Relaxed structures from a DFT study of the C11b MoSi2(110) / 7.1 N atoms per nm² / C11b MoSi2(110) junction

They can include metastable forms and reference structures, such as a clean host or a free molecule. Learned potentials proposed many of the starting structures, and made any amorphous part.

The stack (Mo39N5Si78), relaxed in r2SCAN under constraints:
122
Lattice="9.0348 0 0 4.4961 7.8366 0 0 0 35" pbc="T T F"
Si 1.114 0.645 6.5
Si 5.632 0.645 6.5
Mo 3.383 1.959 6.5
Mo 7.9 1.959 6.5
Si 5.651 3.273 6.5
Si 10.169 3.273 6.5
Si 3.362 4.564 6.5
Si 7.88 4.564 6.5
Mo 5.631 5.877 6.5
Mo 10.148 5.877 6.5
Si 7.899 7.191 6.5
Si 12.417 7.191 6.5
Mo 0 0 8.764
Mo 4.517 0 8.764
Si 2.268 1.314 8.764
Si 6.786 1.314 8.764
Si 4.497 2.604 8.764
Si 9.014 2.604 8.764
Mo 2.248 3.918 8.764
Mo 6.765 3.918 8.764
Si 4.517 5.232 8.764
Si 9.034 5.232 8.764
Si 6.745 6.523 8.764
Si 11.262 6.523 8.764
Si 1.124 0.647 11.022
Si 5.625 0.648 11.037
Mo 3.384 1.956 11.013
Mo 7.896 1.956 11.002
Si 5.642 3.269 11.048
Si 10.173 3.273 11.037
Si 3.376 4.568 11.032
Si 7.882 4.568 11.025
Mo 5.632 5.875 11.022
Mo 10.144 5.882 11.007
Si 7.893 7.192 11.048
Si 12.413 7.185 11.034
Si 9.014 2.603 13.246
Mo 11.264 3.911 13.228
Mo 4.503 0.027 13.287
Si 2.269 1.323 13.312
Si 6.765 1.316 13.273
Mo 6.775 3.911 13.269
Si 9.025 5.236 13.291
Si 6.737 6.529 13.329
Si 11.269 6.483 13.278
Mo 13.522 7.83 13.257
Si 4.476 2.641 13.358
Si 4.505 5.198 13.373
Si 10.19 3.368 15.424
Si 12.347 7.278 15.381
Si 1.123 0.652 15.531
Mo 7.927 1.94 15.486
Si 7.85 4.621 15.546
Mo 10.103 5.946 15.452
Si 5.652 0.635 15.619
Mo 3.382 1.879 15.596
Si 5.71 3.312 15.554
Mo 5.687 5.901 15.563
Si 7.898 7.19 15.642
N 3.708 6.046 16.564
N 10.415 4.407 16.928
N 1.438 1.511 17.284
N 3.579 3.146 17.323
Si 2.995 4.751 17.432
Si 8.985 2.347 17.798
Mo 4.665 7.674 17.847
Si 6.988 0.936 17.875
Mo 7.047 3.788 17.902
Si 9.169 5.214 17.948
Mo 9.128 7.791 17.906
Si 5.031 2.457 18.05
Si 6.841 6.344 17.958
Si 2.845 1.626 18.192
N 2.993 5.205 19.077
Si 12.639 6.813 19.944
Si 1.338 0.391 20.187
Si 5.908 0.413 20.191
Mo 8.171 1.794 20.175
Si 5.932 3.117 20.225
Si 8.134 4.363 20.196
Si 8.12 6.984 20.202
Si 10.397 3.052 20.305
Si 3.749 4.23 20.341
Mo 5.911 5.682 20.315
Mo 10.295 5.678 20.266
Mo 3.661 1.739 20.372
Si 11.538 6.322 22.438
Si 2.503 1.082 22.514
Si 7.054 1.083 22.454
Si 4.79 2.397 22.535
Si 9.262 2.39 22.487
Mo 2.501 3.712 22.515
Mo 7.025 3.695 22.531
Si 9.277 5.018 22.486
Si 4.768 5.053 22.51
Si 7.006 6.316 22.472
Mo 4.754 7.639 22.53
Mo 9.282 7.617 22.51
Si 1.372 0.433 24.762
Si 5.89 0.433 24.762
Mo 3.641 1.747 24.762
Mo 8.158 1.747 24.762
Si 5.909 3.06 24.762
Si 10.427 3.06 24.762
Si 3.62 4.351 24.762
Si 8.138 4.351 24.762
Mo 5.889 5.665 24.762
Mo 10.406 5.665 24.762
Si 8.157 6.979 24.762
Si 12.675 6.979 24.762
Si 2.526 1.101 27.026
Si 7.044 1.101 27.026
Si 4.755 2.392 27.026
Si 9.272 2.392 27.026
Mo 2.506 3.706 27.026
Mo 7.023 3.706 27.026
Si 4.774 5.02 27.026
Si 9.292 5.02 27.026
Si 7.003 6.31 27.026
Si 11.52 6.31 27.026
Mo 4.754 7.624 27.026
Mo 9.271 7.624 27.026

The stack (Mo39N5Si78), relaxed in r2SCAN under constraints:
122
Lattice="9.0348 0 0 4.4961 7.8366 0 0 0 35" pbc="T T F"
Si 1.114 0.645 6.5
Si 5.632 0.645 6.5
Mo 3.383 1.959 6.5
Mo 7.9 1.959 6.5
Si 5.651 3.273 6.5
Si 10.169 3.273 6.5
Si 3.362 4.564 6.5
Si 7.88 4.564 6.5
Mo 5.631 5.877 6.5
Mo 10.148 5.877 6.5
Si 7.899 7.191 6.5
Si 12.417 7.191 6.5
Mo 0 0 8.764
Mo 4.517 0 8.764
Si 2.268 1.314 8.764
Si 6.786 1.314 8.764
Si 4.497 2.604 8.764
Si 9.014 2.604 8.764
Mo 2.248 3.918 8.764
Mo 6.765 3.918 8.764
Si 4.517 5.232 8.764
Si 9.034 5.232 8.764
Si 6.745 6.523 8.764
Si 11.262 6.523 8.764
Si 5.637 0.644 11.033
Si 1.118 0.65 11.034
Mo 3.383 1.959 10.997
Mo 7.9 1.96 11.022
Si 5.654 3.271 11.035
Si 10.149 3.269 11.015
Si 3.368 4.57 11.033
Mo 5.632 5.879 11.022
Mo 10.149 5.877 11.004
Si 7.898 7.187 11.036
Si 12.412 7.191 11.041
Si 7.889 4.568 11.059
Mo 11.28 3.93 13.2
Mo 9.018 7.804 13.237
Mo 9.025 0.027 13.302
Si 2.249 1.333 13.275
Si 6.779 1.324 13.312
Si 4.511 2.586 13.267
Si 9.024 2.626 13.331
Mo 6.774 3.924 13.31
Si 4.516 5.229 13.286
Si 6.753 6.537 13.315
Si 11.264 6.533 13.299
Si 9.033 5.231 13.362
Mo 3.464 1.843 15.378
Si 1.201 0.712 15.548
Si 2.969 4.166 15.476
Mo 5.621 5.955 15.515
Mo 10.144 6.03 15.526
Si 12.33 7.321 15.506
Si 5.611 0.697 15.581
Mo 7.757 2.001 15.6
Si 5.564 3.297 15.611
Si 7.844 7.188 15.598
Si 7.817 4.577 15.653
N 3.427 5.645 16.192
N 9.514 1.786 16.775
N 9.263 4.536 16.844
N 2.711 3.206 16.938
Si 10.16 3.201 17.606
Mo 4.361 0.118 17.886
Si 6.544 1.648 17.922
Si 4.127 2.666 17.871
Mo 6.231 4.181 17.936
Si 4.116 5.588 17.891
Si 6.42 6.783 17.912
Mo 8.74 0.256 17.977
Si 8.506 5.516 18.115
Si 11.037 6.914 18.055
N 11.37 5.203 18.604
Si 9.808 3.349 19.983
Si 7.583 7.404 20.14
Si 0.834 0.862 20.168
Si 5.334 0.865 20.168
Mo 7.547 2.179 20.246
Si 5.284 3.476 20.162
Si 3.073 4.712 20.192
Si 7.558 4.704 20.172
Mo 5.321 6.092 20.233
Mo 9.858 6.072 20.192
Mo 3.092 2.118 20.258
Si 12.142 7.468 20.253
Si 1.952 1.505 22.446
Si 6.471 1.522 22.434
Si 4.183 2.813 22.424
Si 8.716 2.817 22.423
Si 8.723 5.424 22.419
Si 6.444 6.727 22.429
Mo 4.217 0.191 22.458
Mo 8.732 0.211 22.485
Mo 6.451 4.125 22.473
Mo 10.967 4.124 22.452
Si 4.2 5.442 22.45
Si 10.961 6.723 22.452
Si 0.805 0.846 24.708
Si 5.323 0.846 24.708
Mo 3.074 2.16 24.708
Mo 7.591 2.16 24.708
Si 5.342 3.474 24.708
Si 9.86 3.474 24.708
Si 3.053 4.765 24.708
Si 7.571 4.765 24.708
Mo 5.322 6.078 24.708
Mo 9.839 6.078 24.708
Si 7.59 7.392 24.708
Si 12.108 7.392 24.708
Mo 4.208 0.201 26.972
Mo 8.726 0.201 26.972
Si 1.959 1.515 26.972
Si 6.477 1.515 26.972
Si 4.188 2.805 26.972
Si 8.705 2.805 26.972
Mo 6.456 4.119 26.972
Mo 10.974 4.119 26.972
Si 4.208 5.433 26.972
Si 8.725 5.433 26.972
Si 6.436 6.724 26.972
Si 10.953 6.724 26.972

The stack (Mo39N5Si78), relaxed in r2SCAN under constraints:
122
Lattice="9.0348 0 0 4.4961 7.8366 0 0 0 35" pbc="T T F"
Si 1.114 0.645 6.5
Si 5.632 0.645 6.5
Mo 3.383 1.959 6.5
Mo 7.9 1.959 6.5
Si 5.651 3.273 6.5
Si 10.169 3.273 6.5
Si 3.362 4.564 6.5
Si 7.88 4.564 6.5
Mo 5.631 5.877 6.5
Mo 10.148 5.877 6.5
Si 7.899 7.191 6.5
Si 12.417 7.191 6.5
Mo 0 0 8.764
Mo 4.517 0 8.764
Si 2.268 1.314 8.764
Si 6.786 1.314 8.764
Si 4.497 2.604 8.764
Si 9.014 2.604 8.764
Mo 2.248 3.918 8.764
Mo 6.765 3.918 8.764
Si 4.517 5.232 8.764
Si 9.034 5.232 8.764
Si 6.745 6.523 8.764
Si 11.262 6.523 8.764
Si 1.121 0.645 11.014
Si 5.631 0.646 11.035
Mo 3.387 1.955 11.013
Mo 7.903 1.953 10.998
Si 5.646 3.269 11.044
Si 10.17 3.279 11.044
Si 3.37 4.568 11.023
Mo 5.627 5.877 11.014
Mo 10.142 5.885 11.013
Si 7.894 7.188 11.035
Si 12.407 7.179 11.041
Si 7.882 4.564 11.051
Mo 11.264 3.917 13.232
Mo 13.522 7.827 13.25
Mo 4.519 0.01 13.289
Si 2.254 1.301 13.279
Si 6.789 1.326 13.257
Si 9.021 2.607 13.258
Si 4.482 2.658 13.342
Mo 6.776 3.916 13.254
Si 4.511 5.206 13.334
Si 9.024 5.237 13.341
Si 6.747 6.506 13.3
Si 11.253 6.487 13.33
Si 5.604 0.917 15.41
Si 10.187 3.304 15.398
Si 12.377 7.264 15.421
Mo 3.327 1.84 15.502
Mo 7.968 1.944 15.481
Mo 5.678 5.901 15.534
Si 7.838 7.148 15.542
Si 1.11 0.681 15.552
Si 7.838 4.529 15.595
Mo 10.059 5.88 15.648
Si 5.351 3.484 15.776
N 3.845 6.084 16.593
N 10.564 7.64 16.76
N 3.808 3.44 16.857
Si 11.767 4.787 17.233
Si 6.805 1.074 17.849
Si 8.903 2.408 17.762
Mo 4.557 7.72 17.795
Si 2.178 1.261 17.879
Mo 6.874 3.726 17.865
Si 8.951 5.202 17.91
Si 6.675 6.3 17.929
Mo 8.866 7.751 17.887
Si 4.592 2.43 18.073
N 10.532 2.98 18.123
N 11.805 5.25 18.931
Si 12.468 6.771 19.882
Si 10.247 3.029 19.972
Si 1.147 0.415 20.101
Si 5.689 0.388 20.103
Mo 7.937 1.701 20.102
Si 5.733 3.084 20.134
Si 7.962 4.315 20.14
Si 7.91 6.947 20.15
Mo 3.468 1.702 20.219
Si 3.533 4.222 20.177
Mo 5.705 5.662 20.228
Mo 10.096 5.675 20.177
Si 11.343 6.297 22.335
Si 2.308 1.071 22.396
Si 6.851 1.056 22.354
Si 4.573 2.373 22.403
Si 9.077 2.367 22.356
Mo 2.307 3.689 22.397
Mo 6.83 3.669 22.422
Si 4.559 5.02 22.405
Si 9.087 4.99 22.384
Si 6.801 6.291 22.384
Mo 4.559 7.616 22.432
Mo 9.078 7.601 22.409
Si 1.173 0.407 24.652
Si 5.691 0.407 24.652
Mo 3.442 1.721 24.652
Mo 7.959 1.721 24.652
Si 5.71 3.035 24.652
Si 10.228 3.035 24.652
Si 3.421 4.325 24.652
Si 7.939 4.325 24.652
Mo 5.69 5.639 24.652
Mo 10.207 5.639 24.652
Si 7.958 6.953 24.652
Si 12.476 6.953 24.652
Si 2.328 1.075 26.916
Si 6.845 1.075 26.916
Si 4.556 2.366 26.916
Si 9.073 2.366 26.916
Mo 2.307 3.68 26.916
Mo 6.825 3.68 26.916
Si 4.576 4.994 26.916
Si 9.093 4.994 26.916
Si 6.804 6.284 26.916
Si 11.322 6.284 26.916
Mo 4.555 7.598 26.916
Mo 9.073 7.598 26.916

The stack (Mo39N5Si78), relaxed in r2SCAN under constraints:
122
Lattice="9.0348 0 0 4.4961 7.8366 0 0 0 35" pbc="T T F"
Si 1.114 0.645 6.5
Si 5.632 0.645 6.5
Mo 3.383 1.959 6.5
Mo 7.9 1.959 6.5
Si 5.651 3.273 6.5
Si 10.169 3.273 6.5
Si 3.362 4.564 6.5
Si 7.88 4.564 6.5
Mo 5.631 5.877 6.5
Mo 10.148 5.877 6.5
Si 7.899 7.191 6.5
Si 12.417 7.191 6.5
Mo 0 0 8.764
Mo 4.517 0 8.764
Si 2.268 1.314 8.764
Si 6.786 1.314 8.764
Si 4.497 2.604 8.764
Si 9.014 2.604 8.764
Mo 2.248 3.918 8.764
Mo 6.765 3.918 8.764
Si 4.517 5.232 8.764
Si 9.034 5.232 8.764
Si 6.745 6.523 8.764
Si 11.262 6.523 8.764
Si 1.111 0.641 11.024
Si 5.63 0.642 11.04
Mo 3.386 1.964 11.02
Mo 7.892 1.962 11.017
Si 5.653 3.274 11.023
Si 10.171 3.275 11.021
Si 3.373 4.572 11.017
Si 7.881 4.568 11.034
Mo 5.636 5.872 11.03
Mo 10.148 5.875 11.022
Si 7.901 7.19 11.031
Si 12.407 7.184 11.025
Si 8.998 2.61 13.236
Mo 4.526 0 13.297
Si 2.288 1.28 13.256
Si 6.762 1.295 13.304
Si 4.531 2.621 13.29
Mo 2.255 3.917 13.264
Mo 6.771 3.934 13.329
Si 4.508 5.24 13.331
Si 9.044 5.246 13.305
Si 6.745 6.538 13.316
Si 11.256 6.517 13.339
Mo 13.518 7.826 13.269
Si 10.306 2.995 15.293
Si 1.1 0.606 15.439
Mo 7.918 1.922 15.47
Mo 3.426 1.972 15.457
Si 7.836 4.793 15.48
Si 5.718 0.546 15.581
Si 5.584 3.377 15.598
Mo 5.599 5.925 15.571
Mo 10.116 5.865 15.551
Si 3.341 4.55 15.696
Si 12.39 7.204 15.666
Si 7.844 7.273 15.703
N 9.145 3.813 16.291
N 3.463 1.908 17.595
N 7.896 1.909 17.567
Mo 5.673 2.006 17.687
Si 5.662 4.619 17.848
Si 2.587 0.459 17.922
Mo 12.366 5.881 17.893
Mo 7.838 6.005 17.883
Si 10.142 7.137 17.858
Si 8.773 3.374 17.971
Si 8.435 0.335 18.062
Si 2.975 3.505 18.078
N 0.992 0.731 18.65
N 10.39 3.179 18.709
Si 6.756 2.65 20.136
Si 6.769 5.244 20.097
Si 11.264 5.334 20.131
Si 4.497 6.465 20.122
Si 9.002 6.566 20.086
Mo 6.781 0.072 20.173
Si 4.51 1.321 20.209
Mo 4.486 3.899 20.172
Si 9.032 1.315 20.264
Si 2.255 2.63 20.266
Mo 9.016 3.991 20.278
Mo 6.75 7.796 20.305
Mo 10.154 1.988 22.448
Si 7.895 3.294 22.433
Si 5.624 4.587 22.409
Si 10.155 7.214 22.403
Si 3.382 0.662 22.451
Si 7.875 0.661 22.452
Mo 5.639 1.984 22.458
Si 3.4 3.31 22.456
Si 10.152 4.609 22.464
Mo 7.893 5.892 22.457
Mo 12.406 5.901 22.453
Si 5.628 7.19 22.463
Mo 2.258 0.023 24.709
Mo 6.775 0.023 24.709
Si 4.526 1.337 24.709
Si 9.044 1.337 24.709
Si 2.237 2.627 24.709
Si 6.755 2.627 24.709
Mo 4.506 3.941 24.709
Mo 9.023 3.941 24.709
Si 6.774 5.255 24.709
Si 11.292 5.255 24.709
Si 4.485 6.546 24.709
Si 9.003 6.546 24.709
Si 3.372 0.668 26.973
Si 7.889 0.668 26.973
Mo 5.641 1.982 26.973
Mo 10.158 1.982 26.973
Si 3.392 3.296 26.973
Si 7.909 3.296 26.973
Si 5.62 4.586 26.973
Si 10.137 4.586 26.973
Mo 7.889 5.9 26.973
Mo 12.406 5.9 26.973
Si 5.64 7.214 26.973
Si 10.157 7.214 26.973

The stack (Mo39N5Si78), relaxed in r2SCAN under constraints:
122
Lattice="9.0348 0 0 4.4961 7.8366 0 0 0 35" pbc="T T F"
Si 1.114 0.645 6.5
Si 5.632 0.645 6.5
Mo 3.383 1.959 6.5
Mo 7.9 1.959 6.5
Si 5.651 3.273 6.5
Si 10.169 3.273 6.5
Si 3.362 4.564 6.5
Si 7.88 4.564 6.5
Mo 5.631 5.877 6.5
Mo 10.148 5.877 6.5
Si 7.899 7.191 6.5
Si 12.417 7.191 6.5
Mo 0 0 8.764
Mo 4.517 0 8.764
Si 2.268 1.314 8.764
Si 6.786 1.314 8.764
Si 4.497 2.604 8.764
Si 9.014 2.604 8.764
Mo 2.248 3.918 8.764
Mo 6.765 3.918 8.764
Si 4.517 5.232 8.764
Si 9.034 5.232 8.764
Si 6.745 6.523 8.764
Si 11.262 6.523 8.764
Si 1.109 0.64 11.015
Si 5.633 0.643 11.003
Mo 3.388 1.956 11.024
Mo 7.893 1.956 11.012
Si 5.646 3.279 11.037
Si 10.185 3.278 11.007
Si 7.868 4.571 11.022
Mo 5.626 5.88 11.027
Mo 10.15 5.879 11.032
Si 7.898 7.186 11.033
Si 3.363 4.56 11.073
Si 12.42 7.19 11.05
Si 2.35 1.253 13.206
Si 8.948 2.652 13.153
Si 9.069 5.255 13.247
Mo 9.037 0.017 13.298
Si 6.724 1.296 13.267
Mo 2.264 3.905 13.305
Mo 6.759 3.933 13.282
Si 4.513 5.249 13.339
Si 6.706 6.52 13.308
Si 11.29 6.516 13.348
Mo 8.992 7.824 13.291
Si 4.507 2.622 13.358
Si 1.06 1.813 15.048
Si 8.497 4.128 15.301
Mo 7.759 1.882 15.432
Si 7.865 7.226 15.398
Mo 3.425 2 15.624
Si 3.433 4.593 15.559
Mo 5.707 5.892 15.605
Mo 10.161 5.939 15.584
Si 12.505 7.171 15.589
Si 5.593 0.647 15.702
Si 5.662 3.374 15.659
N 7.894 5.559 16.079
N 6.886 7.813 16.712
N 2.219 2.623 17.436
Si 10.523 4.298 17.462
Si 7.836 0.399 17.71
Si 8.113 2.788 17.744
Mo 5.826 2.029 17.901
Si 3.753 3.299 17.936
Mo 3.353 5.786 17.882
Si 5.697 4.765 18.029
Mo 7.906 6.018 18.048
Si 10.046 7.304 18.048
Si 1.855 0.971 18.077
N 8.981 4.169 18.216
N 9.166 1.395 18.277
Si 4.563 1.339 20.11
Si 11.315 5.258 20.146
Si 4.543 6.611 20.095
Mo 6.816 0.03 20.241
Si 9.109 1.356 20.163
Si 6.862 2.642 20.203
Mo 4.557 3.937 20.213
Si 6.783 5.317 20.242
Mo 2.335 0.059 20.341
Si 9.069 6.627 20.262
Si 2.279 2.661 20.39
Mo 9.05 4.036 20.355
Si 3.453 0.708 22.501
Si 7.952 0.69 22.476
Mo 5.706 2.013 22.514
Si 3.463 3.323 22.509
Si 7.955 3.313 22.499
Si 5.682 4.615 22.487
Si 10.219 4.629 22.507
Mo 3.437 5.924 22.504
Mo 7.951 5.925 22.525
Si 5.679 7.235 22.486
Si 10.22 7.244 22.475
Mo 1.183 2.014 22.552
Mo 2.319 0.05 24.766
Mo 6.836 0.05 24.766
Si 4.587 1.364 24.766
Si 9.105 1.364 24.766
Si 2.298 2.655 24.766
Si 6.816 2.655 24.766
Mo 4.567 3.969 24.766
Mo 9.084 3.969 24.766
Si 6.835 5.283 24.766
Si 11.353 5.283 24.766
Si 4.547 6.573 24.766
Si 9.064 6.573 24.766
Si 3.433 0.696 27.03
Si 7.951 0.696 27.03
Mo 1.184 2.01 27.03
Mo 5.702 2.01 27.03
Si 3.453 3.323 27.03
Si 7.97 3.323 27.03
Si 5.681 4.614 27.03
Si 10.199 4.614 27.03
Mo 3.432 5.928 27.03
Mo 7.95 5.928 27.03
Si 5.701 7.242 27.03
Si 10.218 7.242 27.03

The stack (Mo38N5Si76), relaxed in r2SCAN under constraints:
119
Lattice="9.0348 0 0 4.4961 7.8366 0 0 0 35" pbc="T T F"
Si 1.114 0.645 6.5
Si 5.632 0.645 6.5
Mo 3.383 1.959 6.5
Mo 7.9 1.959 6.5
Si 5.651 3.273 6.5
Si 10.169 3.273 6.5
Si 3.362 4.564 6.5
Si 7.88 4.564 6.5
Mo 5.631 5.877 6.5
Mo 10.148 5.877 6.5
Si 7.899 7.191 6.5
Si 12.417 7.191 6.5
Mo 0 0 8.764
Mo 4.517 0 8.764
Si 2.268 1.314 8.764
Si 6.786 1.314 8.764
Si 4.497 2.604 8.764
Si 9.014 2.604 8.764
Mo 2.248 3.918 8.764
Mo 6.765 3.918 8.764
Si 4.517 5.232 8.764
Si 9.034 5.232 8.764
Si 6.745 6.523 8.764
Si 11.262 6.523 8.764
Si 1.136 0.635 11.034
Si 5.625 0.636 11.029
Mo 3.385 1.95 11.026
Mo 7.895 1.962 11.019
Si 5.644 3.279 11.015
Si 10.184 3.283 11.031
Si 3.365 4.564 11.043
Si 7.879 4.584 11.028
Mo 5.622 5.87 10.99
Mo 10.146 5.881 11.032
Si 12.4 7.175 11.015
Si 7.888 7.181 11.073
Mo 9.029 0.055 13.225
Si 9.036 2.666 13.191
Si 4.536 5.259 13.221
Si 2.285 1.293 13.305
Si 6.76 1.305 13.253
Si 4.536 2.631 13.27
Mo 2.267 3.912 13.27
Mo 6.768 3.903 13.265
Si 8.973 5.24 13.312
Mo 9.015 7.827 13.328
Si 11.301 6.496 13.354
Si 6.636 6.508 13.606
N 9.151 0.325 15.219
Mo 8.019 1.883 15.423
Si 6.112 0.261 15.465
Mo 3.462 2.187 15.481
Si 5.802 3.072 15.527
Mo 10.18 5.547 15.516
N 2.26 3.797 15.553
N 6.657 6.466 15.579
Si 7.585 4.808 15.658
Si 8.122 7.465 15.666
Si 5.251 7.174 16.406
N 4.065 6.114 17.003
Si 2.775 1.084 17.637
Mo 2.348 3.644 17.615
Si 11.435 6.195 17.638
N 1.187 0.388 17.743
Si 9.233 2.067 17.739
Mo 9.422 7.674 17.747
Si 6.978 1.22 17.765
Si 4.729 2.473 17.778
Mo 6.912 3.672 17.806
Si 8.982 5.171 17.768
Si 4.838 4.918 18.003
Si 1.237 0.228 19.65
Si 8.032 6.915 19.869
Si 5.852 0.387 20.042
Mo 3.553 1.686 19.978
Mo 8.082 1.703 20.038
Si 10.333 2.953 19.966
Si 3.543 4.284 20.012
Si 8.075 4.322 19.991
Mo 10.408 5.616 19.962
Si 5.82 2.996 20.057
Si 12.648 6.929 20.127
Mo 5.811 5.558 20.171
Si 2.44 1.017 22.225
Si 6.978 1.026 22.296
Si 4.677 2.313 22.274
Si 9.224 2.312 22.258
Mo 2.43 3.628 22.283
Mo 6.969 3.621 22.293
Si 4.699 4.941 22.293
Si 9.229 4.951 22.252
Si 11.453 6.237 22.284
Si 6.952 6.264 22.286
Mo 4.673 7.556 22.339
Mo 9.203 7.551 22.268
Si 1.308 0.36 24.541
Si 5.825 0.36 24.541
Mo 3.576 1.674 24.541
Mo 8.093 1.674 24.541
Si 5.844 2.988 24.541
Si 10.362 2.988 24.541
Si 3.556 4.279 24.541
Si 8.073 4.279 24.541
Mo 5.824 5.592 24.541
Mo 10.341 5.592 24.541
Si 8.093 6.906 24.541
Si 12.61 6.906 24.541
Si 2.462 1.029 26.805
Si 6.979 1.029 26.805
Si 4.69 2.319 26.805
Si 9.208 2.319 26.805
Mo 2.441 3.633 26.805
Mo 6.959 3.633 26.805
Si 4.71 4.947 26.805
Si 9.227 4.947 26.805
Si 6.938 6.238 26.805
Si 11.456 6.238 26.805
Mo 4.689 7.552 26.805
Mo 9.207 7.552 26.805

One of the parted halves (Mo16N2Si32), relaxed in r2SCAN with the first 24 atoms held:
50
Lattice="9.0348 0 0 4.4961 7.8366 0 0 0 35" pbc="T T F"
Si 1.196 0.425 24.676
Si 5.714 0.425 24.676
Mo 3.465 1.739 24.676
Mo 7.982 1.739 24.676
Si 5.733 3.053 24.676
Si 10.251 3.053 24.676
Si 3.444 4.343 24.676
Si 7.962 4.343 24.676
Mo 5.713 5.657 24.676
Mo 10.23 5.657 24.676
Si 7.981 6.971 24.676
Si 12.499 6.971 24.676
Si 2.351 1.093 26.94
Si 6.868 1.093 26.94
Si 4.579 2.384 26.94
Si 9.097 2.384 26.94
Mo 2.33 3.698 26.94
Mo 6.848 3.698 26.94
Si 4.599 5.012 26.94
Si 9.116 5.012 26.94
Si 6.827 6.302 26.94
Si 11.345 6.302 26.94
Mo 4.578 7.616 26.94
Mo 9.096 7.616 26.94
N 1.207 1.736 19.316
N 3.455 5.654 19.316
Si 1.285 0.216 20.144
Si 10.169 3.257 20.142
Si 3.532 4.134 20.144
Si 12.416 7.175 20.142
Si 5.677 0.469 20.152
Mo 3.435 1.681 20.247
Mo 8.017 1.793 20.247
Si 5.775 3.005 20.151
Si 7.925 4.387 20.152
Mo 5.683 5.599 20.248
Mo 10.265 5.711 20.247
Si 8.023 6.923 20.151
Si 2.351 1.083 22.4
Si 6.865 1.101 22.401
Si 4.584 2.374 22.401
Si 9.098 2.392 22.4
Mo 2.331 3.697 22.412
Mo 6.848 3.697 22.437
Si 4.6 5.002 22.4
Si 9.113 5.019 22.401
Si 6.833 6.293 22.401
Si 11.346 6.31 22.4
Mo 4.579 7.615 22.412
Mo 9.096 7.615 22.437

One of the parted halves (Mo23N4Si46), relaxed in r2SCAN with the first 24 atoms held:
73
Lattice="9.0348 0 0 4.4961 7.8366 0 0 0 35" pbc="T T F"
Si 1.114 0.645 6.5
Si 5.632 0.645 6.5
Mo 3.383 1.959 6.5
Mo 7.9 1.959 6.5
Si 5.651 3.273 6.5
Si 10.169 3.273 6.5
Si 3.362 4.564 6.5
Si 7.88 4.564 6.5
Mo 5.631 5.877 6.5
Mo 10.148 5.877 6.5
Si 7.899 7.191 6.5
Si 12.417 7.191 6.5
Mo 0 0 8.764
Mo 4.517 0 8.764
Si 2.268 1.314 8.764
Si 6.786 1.314 8.764
Si 4.497 2.604 8.764
Si 9.014 2.604 8.764
Mo 2.248 3.918 8.764
Mo 6.765 3.918 8.764
Si 4.517 5.232 8.764
Si 9.034 5.232 8.764
Si 6.745 6.523 8.764
Si 11.262 6.523 8.764
Si 5.635 0.647 11.034
Si 1.119 0.653 11.02
Mo 3.385 1.956 10.999
Mo 7.902 1.96 11.024
Si 5.644 3.271 11.037
Si 3.363 4.562 11.044
Si 7.886 4.567 11.034
Mo 5.626 5.877 11.02
Mo 10.145 5.879 11
Si 7.896 7.188 11.035
Si 12.407 7.185 11.035
Si 10.171 3.273 11.059
Mo 4.516 0.007 13.24
Mo 2.25 3.908 13.241
Mo 9.022 0.01 13.269
Si 2.256 1.32 13.271
Si 6.765 1.321 13.288
Si 4.472 2.622 13.315
Si 9.045 2.623 13.342
Mo 6.777 3.911 13.286
Si 4.511 5.21 13.307
Si 9.037 5.226 13.308
Si 6.745 6.53 13.291
Si 11.256 6.465 13.291
Si 12.244 7.283 15.358
Si 1.094 0.697 15.499
Mo 3.391 1.826 15.5
Si 5.586 3.242 15.482
Si 7.953 4.552 15.528
Mo 5.709 5.878 15.516
Mo 10.03 5.941 15.491
Si 5.631 0.624 15.615
Mo 7.893 1.97 15.573
Si 7.867 7.162 15.557
Si 10.606 3.502 15.917
N 3.905 6.151 16.452
N 10.897 4.705 17.34
Si 4.443 2.506 17.645
Si 2.274 1.067 17.692
Mo 6.591 3.954 17.688
Mo 4.524 7.813 17.73
Si 6.664 1.283 17.85
Si 6.721 6.489 17.845
Mo 8.96 7.79 17.779
Si 8.769 2.439 17.872
Si 3.48 5.316 17.906
Si 9.365 5.346 17.96
N 4.577 4.053 18.371
N 8.483 3.98 18.578

One of the parted halves (Mo16NSi32), relaxed in r2SCAN with the first 24 atoms held:
49
Lattice="9.0348 0 0 4.4961 7.8366 0 0 0 35" pbc="T T F"
Si 1.196 0.425 24.676
Si 5.714 0.425 24.676
Mo 3.465 1.739 24.676
Mo 7.982 1.739 24.676
Si 5.733 3.053 24.676
Si 10.251 3.053 24.676
Si 3.444 4.343 24.676
Si 7.962 4.343 24.676
Mo 5.713 5.657 24.676
Mo 10.23 5.657 24.676
Si 7.981 6.971 24.676
Si 12.499 6.971 24.676
Si 2.351 1.093 26.94
Si 6.868 1.093 26.94
Si 4.579 2.384 26.94
Si 9.097 2.384 26.94
Mo 2.33 3.698 26.94
Mo 6.848 3.698 26.94
Si 4.599 5.012 26.94
Si 9.116 5.012 26.94
Si 6.827 6.302 26.94
Si 11.345 6.302 26.94
Mo 4.578 7.616 26.94
Mo 9.096 7.616 26.94
N 3.452 5.657 19.337
Si 1.178 0.451 20.106
Si 10.269 3.025 20.105
Si 3.477 4.115 20.127
Si 12.467 7.198 20.127
Si 5.687 0.441 20.156
Si 5.759 3.035 20.155
Si 7.946 4.394 20.182
Mo 5.684 5.639 20.238
Mo 10.257 5.674 20.239
Si 7.998 6.919 20.182
Mo 3.462 1.682 20.259
Mo 7.984 1.794 20.259
Si 2.342 1.084 22.394
Si 6.863 1.106 22.402
Si 4.583 2.371 22.402
Si 9.104 2.392 22.393
Mo 2.34 3.696 22.42
Mo 6.848 3.705 22.447
Si 4.602 5.003 22.389
Si 9.118 5.009 22.391
Si 6.824 6.304 22.39
Si 11.34 6.31 22.389
Mo 4.567 7.617 22.42
Mo 9.094 7.608 22.447
